Relaxed crystal structures

GeO2 (P42/nmc), relaxed in r2SCAN+rVV10:
{"group": "P4_2/nmc", "origin": 1, "cell": {"a": 3.077, "c": 6.763}, "sites": [["Ge", "2a", 0, 0, 0], ["O", "4d", 0, 0.5, 0.1299]]}

GeO2 (R3), relaxed in r2SCAN+rVV10:
{"group": "R3", "cell": {"a": 8.138, "c": 7.928}, "sites": [["Ge", "9b", 0.2032, -0.0273, 0], ["O", "9b", 0.2499, -0.0391, 0.2134], ["O", "9b", 0.2143, 0.1896, -0.044]]}

GeO2 (I-42d), relaxed in r2SCAN+rVV10:
{"group": "I-42d", "cell": {"a": 4.979, "c": 7.5}, "sites": [["Ge", "4a", 0, 0, 0], ["O", "8d", 0.1576, 0.25, 0.125]]}

GeO2 (Pna21), relaxed in r2SCAN+rVV10:
{"group": "Pna2_1", "cell": {"a": 5.068, "b": 6.996, "c": 4.979}, "sites": [["Ge", "4a", 0.0767, 0.124, 0], ["O", "4a", 0.0318, 0.0843, 0.3436], ["O", "4a", 0.405, 0.1672, 0.916]]}

GeO2 (I-4m2), relaxed in r2SCAN+rVV10:
{"group": "I-4m2", "cell": {"a": 8.956, "c": 4.978}, "sites": [["Ge", "8g", 0.1747, 0.1747, 0], ["O", "8i", 0.195, 0, 0.1525], ["O", "8h", 0.1907, 0.6907, 0.25]]}

GeO2 (Ama2), relaxed in r2SCAN+rVV10:
{"group": "Ama2", "cell": {"a": 8.548, "b": 8.873, "c": 5.012}, "sites": [["Ge", "8c", 0.0641, 0.1638, 0], ["O", "4a", 0, 0, 0.8398], ["O", "8c", 0.9332, 0.1938, 0.2612], ["O", "4b", 0.25, 0.1504, 0.1406]]}

GeO2 (P-31m), relaxed in r2SCAN+rVV10:
{"group": "P-31m", "cell": {"a": 5.377, "c": 7.697}, "sites": [["Ge", "4h", "1/3", "2/3", 0.2245], ["O", "2c", "1/3", "2/3", 0], ["O", "6k", 0.4028, 0, 0.3016]]}

Ge2O3 (R-3), relaxed in r2SCAN+rVV10:
{"group": "R-3", "cell": {"a": 4.837, "c": 19.572}, "sites": [["Ge", "6c", 0, 0, 0.1042], ["Ge", "6c", 0, 0, 0.3331], ["O", "18f", 0.35, -0.0007, 0.053]]}

GeO2 (I4/mcm), relaxed in r2SCAN+rVV10:
{"group": "I4/mcm", "cell": {"a": 5.598, "c": 5.094}, "sites": [["Ge", "4b", 0, 0.5, 0.25], ["O", "8h", 0.1585, 0.6585, 0]]}
